Relaxed structures from a DFT study of Cu on Zn's site next to F on O's site in ZnO (P63mc)

They can include metastable forms and reference structures, such as a clean host or a free molecule. Learned potentials proposed many of the starting structures, and made any amorphous part.

A periodic cell (CuFO149Zn149, charge +1, net moment 1 μB), relaxed in HSEsol:
300
Lattice="16.0773 0 0 -8.0386 13.9233 0 0 0 15.5023" pbc="T T T"
Zn -0.02 1.908 0.011
Zn 3.258 1.897 0.028
Zn 1.614 4.653 -0.001
Zn 4.831 4.652 -0.001
Zn 6.425 7.413 -0.001
Zn -4.823 10.05 0.042
Zn -1.595 10.203 0.004
Zn 4.815 10.199 -0.001
Zn 8.025 10.152 0.027
Zn 6.375 12.986 0.011
Zn -3.077 13.075 0.042
Cu -6.783 13.197 0.025
O -6.47 13.018 1.877
O -0.004 1.864 1.967
O 3.22 1.86 1.98
O 6.427 1.852 1.959
O 9.645 1.855 1.957
O 12.863 1.856 1.958
O -1.611 4.647 1.961
O 1.607 4.643 1.962
O 4.825 4.641 1.962
O 8.04 4.64 1.959
O 11.255 4.643 1.957
O -3.222 7.439 1.959
O -0.005 7.43 1.959
O 3.214 7.426 1.96
O 6.432 7.424 1.962
O 9.648 7.431 1.959
O -4.835 10.225 1.957
O -1.618 10.216 1.963
O 1.602 10.213 1.959
O 4.821 10.21 1.962
O 8.038 10.204 1.98
O -3.234 12.998 1.957
O -0.015 12.993 1.959
O 3.208 12.994 1.961
O 6.422 12.994 1.967
Zn 4.827 0.939 2.607
Zn 8.041 0.929 2.582
Zn 11.254 0.929 2.581
Zn 14.465 0.931 2.589
Zn 1.605 0.95 2.591
Zn -0.004 3.726 2.59
Zn 3.215 3.727 2.593
Zn 6.433 3.714 2.583
Zn 9.648 3.712 2.578
Zn 12.861 3.712 2.581
Zn -1.612 6.504 2.582
Zn 1.604 6.502 2.58
Zn 4.821 6.499 2.583
Zn 8.038 6.495 2.583
Zn 11.254 6.495 2.582
Zn -3.216 9.287 2.599
Zn -0.003 9.284 2.581
Zn 3.209 9.282 2.58
Zn 6.419 9.275 2.593
Zn 9.638 9.273 2.607
Zn -4.86 12.088 2.552
Zn -1.612 12.065 2.599
Zn 1.6 12.067 2.582
Zn 4.81 12.063 2.59
Zn 8.018 12.059 2.591
O 1.605 0.923 4.544
O 8.036 0.928 4.544
O 11.254 0.928 4.544
O 14.471 0.927 4.55
O 6.43 3.711 4.545
O 9.646 3.713 4.542
O 12.862 3.712 4.544
O -1.613 6.502 4.545
O 1.604 6.499 4.544
O 4.822 6.498 4.545
O 8.039 6.499 4.545
O 11.252 6.5 4.544
O -0.007 9.286 4.544
O 3.212 9.284 4.544
O -4.843 12.078 4.514
O 1.601 12.069 4.545
O 8.042 12.071 4.544
O 4.819 0.925 4.56
O -0.001 3.714 4.551
O 3.213 3.713 4.553
O -3.227 9.292 4.554
O 6.429 9.284 4.553
O 9.647 9.287 4.56
O -1.622 12.071 4.554
O 4.822 12.067 4.551
Zn -0.003 1.859 5.172
Zn 3.21 1.86 5.174
Zn 6.433 1.858 5.171
Zn 9.646 1.857 5.162
Zn 12.86 1.857 5.167
Zn -1.611 4.644 5.166
Zn 1.605 4.646 5.169
Zn 4.824 4.643 5.166
Zn 8.039 4.64 5.162
Zn 11.254 4.641 5.162
Zn -3.22 7.428 5.167
Zn -0.003 7.428 5.163
Zn 3.213 7.427 5.162
Zn 6.43 7.424 5.166
Zn 9.646 7.423 5.17
Zn -4.829 10.228 5.175
Zn -1.61 10.211 5.171
Zn 1.604 10.211 5.163
Zn 4.817 10.21 5.169
Zn 8.033 10.213 5.174
Zn -6.437 12.999 5.189
Zn -3.234 12.991 5.175
Zn -0.005 12.997 5.167
Zn 3.211 12.996 5.166
Zn 6.427 12.996 5.172
O 0.001 1.855 7.136
O 3.211 1.855 7.137
O 6.43 1.855 7.133
O 9.647 1.856 7.126
O 12.864 1.855 7.131
O -1.608 4.641 7.13
O 1.606 4.641 7.132
O 4.823 4.641 7.13
O 8.039 4.64 7.126
O 11.255 4.641 7.126
O -3.218 7.428 7.13
O -0.002 7.427 7.127
O 3.214 7.426 7.126
O 6.431 7.426 7.13
O 9.647 7.427 7.133
O -4.827 10.223 7.141
O -1.61 10.212 7.134
O 1.606 10.211 7.127
O 4.822 10.212 7.132
O 8.037 10.215 7.137
O -3.228 12.992 7.141
O -0.004 12.996 7.13
O 3.215 12.995 7.13
O 6.433 12.995 7.136
O -6.431 12.995 7.15
Zn 4.823 0.932 7.748
Zn 8.041 0.93 7.747
Zn 11.254 0.929 7.746
Zn -0.002 3.714 7.75
Zn 3.215 3.717 7.748
Zn 6.432 3.715 7.745
Zn 9.647 3.712 7.744
Zn 12.861 3.712 7.746
Zn -1.608 6.498 7.744
Zn 1.606 6.5 7.745
Zn 4.821 6.499 7.744
Zn 8.037 6.495 7.745
Zn 11.254 6.494 7.747
Zn -3.217 9.282 7.746
Zn 0.001 9.282 7.745
Zn 3.213 9.282 7.745
Zn 6.427 9.28 7.747
Zn 9.643 9.28 7.748
Zn -1.608 12.068 7.746
Zn 1.607 12.066 7.744
Zn 4.821 12.067 7.75
Zn 1.605 0.933 7.763
Zn 14.469 0.929 7.755
Zn -4.828 12.07 7.783
Zn 8.033 12.067 7.763
O 1.608 0.929 9.733
O 4.825 0.933 9.718
O 8.042 0.928 9.712
O 11.257 0.928 9.712
O 14.474 0.925 9.724
O 0.001 3.711 9.717
O 3.216 3.714 9.714
O 6.432 3.715 9.711
O 9.648 3.711 9.71
O 12.863 3.71 9.712
O -1.606 6.496 9.71
O 1.608 6.498 9.71
O 4.822 6.498 9.709
O 8.037 6.495 9.711
O 11.255 6.494 9.712
O -3.214 9.279 9.715
O 0.001 9.281 9.71
O 3.215 9.281 9.71
O 6.43 9.28 9.714
O 9.643 9.278 9.718
O -1.605 12.067 9.715
O 1.609 12.065 9.71
O 4.825 12.066 9.717
O 8.038 12.066 9.733
O -4.828 12.069 9.763
Zn -0.004 1.862 10.341
Zn 3.219 1.866 10.331
Zn 6.44 1.863 10.326
Zn 9.651 1.857 10.328
Zn 12.862 1.856 10.331
Zn -1.608 4.641 10.325
Zn 1.609 4.645 10.327
Zn 4.825 4.644 10.326
Zn 8.042 4.639 10.326
Zn 11.256 4.637 10.328
Zn -3.213 7.418 10.325
Zn 0.002 7.425 10.326
Zn 3.215 7.426 10.326
Zn 6.429 7.422 10.326
Zn 9.645 7.414 10.325
Zn -4.824 10.187 10.319
Zn -1.602 10.207 10.324
Zn 1.609 10.209 10.326
Zn 4.82 10.207 10.327
Zn 8.032 10.202 10.331
Zn -6.45 13.006 10.344
Zn -3.196 13.007 10.319
Zn 0.008 12.997 10.325
Zn 3.215 12.995 10.325
Zn 6.424 12.995 10.341
O 0.008 1.855 12.315
O 3.221 1.86 12.303
O 6.44 1.859 12.294
O 9.653 1.855 12.295
O 12.87 1.851 12.299
O -1.607 4.639 12.292
O 1.611 4.642 12.294
O 4.828 4.641 12.292
O 8.045 4.637 12.292
O 11.259 4.636 12.295
O -3.215 7.421 12.293
O 0 7.425 12.292
O 3.216 7.425 12.292
O 6.433 7.421 12.292
O 9.649 7.416 12.294
O -4.825 10.197 12.308
O -1.607 10.21 12.293
O 1.608 10.21 12.292
O 4.824 10.207 12.294
O 8.038 10.203 12.303
O -6.441 13 12.347
O -3.205 13.003 12.308
O 0.004 12.997 12.293
O 3.217 12.995 12.292
O 6.436 12.988 12.314
Zn -4.815 12.062 12.735
Zn 4.836 0.948 12.904
Zn 8.048 0.93 12.91
Zn 11.258 0.926 12.911
Zn 14.471 0.927 12.918
Zn 1.621 0.955 12.922
Zn 0.001 3.724 12.908
Zn 3.22 3.726 12.913
Zn 6.436 3.719 12.908
Zn 9.65 3.71 12.911
Zn 12.865 3.71 12.911
Zn -1.603 6.494 12.907
Zn 1.609 6.5 12.91
Zn 4.822 6.498 12.909
Zn 8.036 6.49 12.908
Zn 11.257 6.488 12.91
Zn -3.2 9.268 12.903
Zn 0.006 9.279 12.909
Zn 3.214 9.279 12.91
Zn 6.421 9.271 12.913
Zn 9.635 9.261 12.904
Zn 8.022 12.042 12.922
Zn -1.588 12.06 12.903
Zn 1.613 12.064 12.907
Zn 4.814 12.06 12.908
F -4.725 12.01 14.839
O 4.83 0.938 14.874
O 8.041 0.924 14.878
O 11.262 0.924 14.878
O 14.49 0.916 14.889
O 1.643 0.985 14.916
O 0.002 3.734 14.875
O 3.223 3.727 14.879
O 6.433 3.718 14.875
O 9.65 3.711 14.877
O 12.869 3.708 14.878
O -1.603 6.5 14.873
O 1.608 6.502 14.876
O 4.82 6.499 14.874
O 8.035 6.493 14.875
O 11.259 6.497 14.878
O -3.205 9.279 14.873
O 0 9.282 14.875
O 3.212 9.279 14.876
O 6.422 9.268 14.879
O 9.641 9.271 14.874
O 8.006 12.007 14.916
O -1.6 12.059 14.873
O 1.608 12.061 14.873
O 4.806 12.054 14.875
Zn 6.455 1.877 15.499
Zn 9.655 1.855 15.496
Zn 12.866 1.854 15.497
Zn -1.611 4.65 15.5
Zn 8.044 4.638 15.497
Zn 11.259 4.634 15.496
Zn -3.204 7.407 15.499
Zn 0.005 7.426 15.497
Zn 3.215 7.426 15.498
Zn 9.64 7.395 15.499
Zn 1.609 10.206 15.497
Zn 0.022 12.994 15.499
Zn 3.206 12.993 15.5

A periodic cell (CuFO149Zn149), relaxed in HSEsol:
300
Lattice="16.0773 0 0 -8.0386 13.9233 0 0 0 15.5023" pbc="T T T"
Zn -0.018 1.874 0.004
Zn 3.251 1.886 0.03
Zn 6.447 1.874 -0.001
Zn -1.613 4.644 0
Zn 8.041 4.639 0
Zn 4.83 4.653 0.003
Zn -3.205 7.406 0
Zn 6.424 7.413 0.003
Zn 9.639 7.401 -0.001
Zn -4.826 10.061 0.045
Zn -1.598 10.204 0.002
Zn 8.03 10.164 0.029
Zn 0.022 12.995 0
Zn 3.209 12.998 -0.001
Zn 6.406 13.001 0.004
Zn -3.088 13.071 0.044
O -0.011 1.874 1.969
O 3.227 1.868 1.985
O 6.427 1.853 1.962
O 9.641 1.857 1.963
O 12.854 1.86 1.963
O 1.607 4.646 1.96
O 4.826 4.644 1.967
O 8.038 4.641 1.964
O 11.251 4.644 1.963
O -1.615 4.65 1.964
O -3.22 7.434 1.963
O -0.004 7.429 1.962
O 3.214 7.426 1.961
O 6.43 7.421 1.967
O 9.647 7.43 1.962
O -4.822 10.214 1.962
O -1.611 10.212 1.964
O 1.603 10.212 1.962
O 4.818 10.208 1.96
O 8.034 10.194 1.985
O -6.448 13.004 1.976
O -3.218 12.992 1.962
O -0.01 12.994 1.963
O 3.203 12.996 1.964
O 6.409 12.995 1.969
Zn 1.601 0.912 2.551
Zn 4.819 0.931 2.602
Zn 8.037 0.928 2.584
Zn 11.252 0.928 2.582
Zn 14.469 0.928 2.576
Zn -0.003 3.723 2.582
Zn 3.212 3.723 2.588
Zn 6.43 3.712 2.584
Zn 9.646 3.713 2.583
Zn 12.86 3.714 2.582
Zn -1.611 6.502 2.585
Zn 1.605 6.5 2.579
Zn 4.82 6.499 2.585
Zn 8.038 6.498 2.584
Zn 11.253 6.498 2.584
Zn -3.212 9.286 2.598
Zn 0 9.282 2.583
Zn 3.212 9.282 2.579
Zn 6.42 9.279 2.588
Zn 9.641 9.283 2.602
Zn -4.872 12.094 2.55
Zn -1.61 12.061 2.598
Zn 1.602 12.066 2.585
Zn 4.813 12.063 2.582
Zn 8.049 12.08 2.551
O 1.605 0.938 4.54
O 8.037 0.928 4.548
O 11.249 0.929 4.546
O 14.463 0.931 4.543
O -0.004 3.722 4.547
O 6.431 3.712 4.548
O 9.645 3.713 4.547
O 12.858 3.716 4.546
O -1.612 6.502 4.548
O 1.605 6.501 4.544
O 4.821 6.498 4.549
O 8.039 6.497 4.548
O 11.253 6.498 4.548
O -0.004 9.284 4.547
O 3.21 9.282 4.544
O -4.82 12.064 4.535
O 1.601 12.067 4.548
O 4.812 12.065 4.547
O 8.028 12.063 4.54
O 4.826 0.926 4.559
O 3.215 3.72 4.552
O -3.218 9.284 4.556
O 6.424 9.278 4.552
O 9.649 9.28 4.559
O -1.611 12.067 4.556
Zn -0.002 1.859 5.15
Zn -6.437 12.998 5.133
Zn 6.427 12.995 5.15
Zn 3.208 1.859 5.156
Zn 6.432 1.858 5.17
Zn 9.645 1.857 5.166
Zn 12.859 1.857 5.161
Zn -1.612 4.644 5.164
Zn 1.605 4.645 5.164
Zn 4.824 4.643 5.167
Zn 8.038 4.641 5.166
Zn 11.252 4.641 5.166
Zn -3.219 7.426 5.17
Zn -0.002 7.427 5.165
Zn 3.213 7.427 5.164
Zn 6.429 7.424 5.167
Zn 9.645 7.423 5.17
Zn -4.825 10.221 5.17
Zn -1.608 10.21 5.173
Zn 1.606 10.211 5.165
Zn 4.818 10.21 5.164
Zn 8.032 10.215 5.156
Zn -3.226 12.99 5.17
Zn -0.002 12.997 5.17
Zn 3.211 12.996 5.164
O -0.005 1.86 7.119
O 3.216 1.86 7.125
O 6.433 1.858 7.133
O 9.645 1.857 7.131
O 12.857 1.858 7.127
O -1.611 4.643 7.129
O 1.605 4.644 7.129
O 4.824 4.642 7.131
O 8.038 4.641 7.131
O 11.252 4.641 7.131
O -3.217 7.425 7.134
O -0.001 7.426 7.131
O 3.213 7.426 7.13
O 6.43 7.423 7.131
O 9.646 7.422 7.133
O -4.823 10.212 7.138
O -1.608 10.21 7.136
O 1.606 10.21 7.131
O 4.819 10.21 7.129
O 8.036 10.207 7.124
O -6.43 12.994 7.114
O -3.218 12.993 7.138
O -0.001 12.996 7.134
O 3.211 12.996 7.129
O 6.425 12.997 7.119
Zn 1.604 0.93 7.725
Zn 4.821 0.932 7.74
Zn 11.254 0.929 7.747
Zn 14.468 0.929 7.736
Zn -0.002 3.713 7.742
Zn 3.213 3.715 7.742
Zn 6.43 3.715 7.749
Zn 9.646 3.713 7.749
Zn 12.861 3.712 7.747
Zn -1.608 6.497 7.749
Zn 1.607 6.498 7.749
Zn 4.82 6.498 7.748
Zn 8.036 6.496 7.749
Zn -3.216 9.281 7.748
Zn 3.214 9.282 7.749
Zn 6.427 9.282 7.742
Zn 9.641 9.281 7.74
Zn -4.831 12.071 7.749
Zn -1.607 12.067 7.748
Zn 1.608 12.066 7.749
Zn 4.822 12.068 7.742
Zn 8.035 12.069 7.725
Zn 8.039 0.929 7.751
Zn 11.253 6.495 7.751
Zn 0.002 9.281 7.75
O 1.606 0.933 9.693
O 4.826 0.933 9.708
O 8.04 0.928 9.716
O 11.254 0.928 9.712
O 14.468 0.928 9.702
O 0 3.714 9.707
O 3.215 3.717 9.706
O 6.43 3.715 9.714
O 9.646 3.712 9.714
O 12.861 3.712 9.712
O -1.606 6.496 9.714
O 1.608 6.497 9.713
O 4.821 6.498 9.713
O 8.036 6.496 9.714
O 11.254 6.496 9.716
O -3.212 9.278 9.716
O 0.002 9.281 9.715
O 3.215 9.281 9.713
O 6.427 9.28 9.706
O 9.643 9.277 9.708
O -4.823 12.066 9.727
O -1.603 12.065 9.716
O 1.609 12.065 9.714
O 4.821 12.065 9.707
O 8.033 12.065 9.693
Zn -0.003 1.857 10.322
Zn 3.211 1.86 10.317
Zn 6.433 1.86 10.329
Zn 9.649 1.856 10.332
Zn 12.864 1.855 10.328
Zn -1.607 4.638 10.329
Zn 1.607 4.64 10.331
Zn 4.82 4.642 10.33
Zn 8.039 4.64 10.331
Zn 11.255 4.638 10.332
Zn -3.214 7.419 10.331
Zn 0.002 7.423 10.332
Zn 3.215 7.425 10.332
Zn 6.428 7.427 10.33
Zn 9.644 7.421 10.329
Zn -4.826 10.195 10.312
Zn -1.604 10.208 10.33
Zn 1.61 10.209 10.332
Zn 4.823 10.211 10.331
Zn 8.033 10.211 10.316
Zn -6.45 13.005 10.301
Zn -3.204 13.004 10.312
Zn 0.006 12.996 10.331
Zn 3.218 12.995 10.329
Zn 6.428 12.996 10.322
O -0.002 1.855 12.284
O 3.221 1.858 12.278
O 6.436 1.858 12.295
O 9.648 1.856 12.297
O 12.862 1.856 12.292
O -1.608 4.638 12.293
O 1.608 4.638 12.295
O 4.823 4.641 12.294
O 8.04 4.639 12.296
O 11.255 4.639 12.297
O -3.215 7.422 12.297
O 0.001 7.424 12.297
O 3.214 7.426 12.296
O 6.431 7.425 12.294
O 9.647 7.42 12.295
O -4.825 10.2 12.295
O -1.607 10.21 12.297
O 1.609 10.209 12.297
O 4.826 10.211 12.295
O 8.039 10.204 12.278
O -6.439 12.999 12.275
O -3.207 13.001 12.295
O 0.003 12.995 12.297
O 3.217 12.995 12.293
O 6.43 12.997 12.283
Zn -4.833 12.072 12.745
Zn 1.609 0.938 12.92
Zn 4.822 0.944 12.902
Zn 8.042 0.929 12.914
Zn 11.258 0.927 12.914
Zn 14.472 0.926 12.913
Zn 0 3.707 12.916
Zn 3.215 3.71 12.918
Zn 6.43 3.717 12.911
Zn 9.647 3.712 12.914
Zn 12.864 3.709 12.914
Zn -1.604 6.491 12.912
Zn 1.609 6.493 12.915
Zn 4.822 6.497 12.912
Zn 8.034 6.495 12.911
Zn 11.255 6.493 12.914
Zn -3.209 9.274 12.909
Zn 0.005 9.279 12.915
Zn 3.22 9.282 12.915
Zn 6.433 9.283 12.918
Zn 9.631 9.275 12.902
Zn -1.598 12.064 12.909
Zn 1.614 12.066 12.912
Zn 4.828 12.069 12.916
Zn 8.03 12.059 12.92
F -4.613 11.945 14.793
O 4.837 0.936 14.871
O 8.038 0.926 14.881
O 11.246 0.929 14.879
O 14.45 0.939 14.875
O 1.649 1.095 14.856
O -0.011 3.733 14.878
O 3.233 3.736 14.879
O 6.434 3.718 14.878
O 9.645 3.713 14.88
O 12.857 3.718 14.879
O -1.603 6.499 14.877
O 1.609 6.497 14.879
O 4.82 6.499 14.876
O 8.035 6.491 14.878
O 11.256 6.498 14.881
O -3.202 9.269 14.876
O 0.002 9.28 14.88
O 3.215 9.281 14.88
O 6.419 9.255 14.879
O 9.646 9.265 14.871
O 7.914 11.947 14.856
O -1.59 12.06 14.876
O 1.608 12.062 14.877
O 4.8 12.066 14.878
Cu -6.933 13.284 15.346
Zn 9.646 1.858 15.501
Zn 12.851 1.862 15.5
Zn 1.609 4.636 15.494
Zn 11.252 4.64 15.501
Zn 0.005 7.423 15.498
Zn 3.215 7.425 15.498
Zn 1.612 10.207 15.498
Zn 4.828 10.211 15.494
